Relaxed surfaces of ScYBr3 (C2/m)

Miller indices refer to the conventional cell with roughly a = 15.7 Å, b = 3.9 Å, c = 10.4 Å, beta = 118.2°. A slab's termination, or an adsorbate's site, needn't be the most stable one. Unless it was free, the lattice is the bulk crystal's, which may come from another functional.

A (20-1) slab (12 Br, 4 Sc and 4 Y atoms), relaxed in r2SCAN+rVV10:
20
Lattice="3.6873 0 0 1.8437 9.4462 0 0 0 28.5943" pbc="T T F"
Br 1.844 6.517 7.523
Br 1.844 3.137 7.683
Br 3.687 9.34 8.745
Sc 3.687 4.887 8.786
Y 1.844 7.578 10.16
Y 1.844 2.33 10.398
Br 3.687 0.569 11.825
Sc 3.687 5.003 11.795
Br 1.844 6.779 12.851
Br 1.844 3.373 13.051
Br 3.687 8.913 15.544
Br 3.687 5.507 15.744
Br 3.687 2.271 16.769
Sc 1.844 7.282 16.799
Y 1.844 0.509 18.196
Y 3.687 4.707 18.434
Br 1.844 2.946 19.849
Sc 1.844 7.398 19.808
Br 3.687 9.148 20.911
Br 3.687 5.769 21.071

A (40-3) slab (24 Br, 8 Sc and 8 Y atoms), relaxed in r2SCAN+rVV10:
40
Lattice="3.6873 0 0 1.8437 22.7167 0 0 0 31.2395" pbc="T T F"
Br 1.844 10.552 7.372
Br 1.844 7.376 8.738
Br 3.687 14.249 8.759
Sc 3.687 9.381 9.179
Y 1.844 12.3 9.529
Br 3.687 1.559 10.777
Br 1.844 4.67 10.906
Y 1.844 7.548 11.583
Sc 3.687 10.564 11.943
Br 1.844 21.145 12.122
Br 1.844 12.678 12.275
Sc 1.844 0.465 12.525
Y 3.687 3.498 12.857
Br 3.687 6.389 13.547
Br 1.844 9.489 13.681
Br 3.687 15.386 14.217
Br 1.844 18.453 14.315
Y 1.844 21.328 14.943
Sc 1.844 1.636 15.286
Br 3.687 12.255 15.572
Br 3.687 3.675 15.668
Sc 1.844 14.293 15.954
Y 3.687 17.318 16.296
Br 3.687 20.193 16.924
Br 3.687 0.543 17.022
Br 1.844 6.441 17.559
Br 3.687 9.541 17.692
Y 3.687 12.431 18.382
Sc 1.844 15.465 18.715
Br 1.844 3.252 18.964
Br 3.687 17.502 19.118
Sc 3.687 5.366 19.296
Y 1.844 8.381 19.656
Br 1.844 11.259 20.334
Br 3.687 14.371 20.462
Y 1.844 3.63 21.711
Sc 3.687 6.548 22.061
Br 3.687 1.68 22.481
Br 1.844 8.553 22.501
Br 1.844 5.378 23.867

A (40-1) slab (18 Br, 6 Sc and 6 Y atoms), relaxed in r2SCAN+rVV10:
30
Lattice="3.6873 0 0 1.8437 18.1759 0 0 0 29.4631" pbc="T T F"
Br 1.844 6.576 7.502
Br 1.844 9.845 8.687
Br 3.687 2.933 9.155
Sc 3.687 7.861 9.226
Y 1.844 4.946 9.759
Br 3.687 12.054 11.018
Y 1.844 9.839 11.538
Br 3.687 15.526 11.583
Sc 3.687 6.803 12.033
Br 1.844 4.721 12.529
Br 1.844 0.462 12.995
Sc 1.844 16.615 13.364
Y 3.687 13.583 13.621
Br 1.844 8.011 13.678
Br 1.844 11.372 14.087
Br 3.687 2.432 15.376
Y 1.844 0.221 15.842
Br 3.687 5.793 15.785
Sc 1.844 15.365 16.099
Br 3.687 13.342 16.469
Br 3.687 9.083 16.934
Sc 1.844 7.001 17.43
Y 3.687 3.965 17.925
Br 3.687 16.454 17.88
Br 1.844 1.75 18.445
Y 3.687 8.858 19.704
Sc 1.844 5.943 20.238
Br 1.844 10.871 20.308
Br 3.687 3.96 20.776
Br 3.687 7.229 21.961

A (20-1) slab (18 Br, 6 Sc and 6 Y atoms), relaxed in r2SCAN+rVV10 with the first 10 atoms held:
30
Lattice="3.6873 0 0 1.8437 9.4462 0 0 0 36.3563" pbc="T T F"
Br 3.687 8.919 15.412
Br 3.687 5.534 15.676
Br 3.687 2.307 16.648
Sc 1.844 7.309 16.698
Y 1.844 0.54 18.017
Y 3.687 4.757 18.34
Br 1.844 2.989 19.708
Sc 1.844 7.434 19.658
Br 3.687 9.209 20.681
Br 3.687 5.824 20.944
Br 1.844 6.504 7.445
Br 1.844 3.124 7.606
Sc 3.687 4.874 8.708
Br 3.687 9.327 8.667
Y 1.844 7.565 10.081
Y 1.844 2.317 10.321
Br 3.687 0.555 11.748
Sc 3.687 4.989 11.717
Br 1.844 6.764 12.771
Br 1.844 3.361 12.975
Br 3.687 1.936 23.381
Br 1.844 7.979 23.586
Sc 1.844 0.308 24.639
Br 1.844 4.742 24.609
Y 3.687 2.98 26.035
Y 1.844 7.177 26.275
Sc 1.844 0.423 27.648
Br 3.687 5.416 27.689
Br 3.687 2.173 28.75
Br 1.844 8.239 28.911
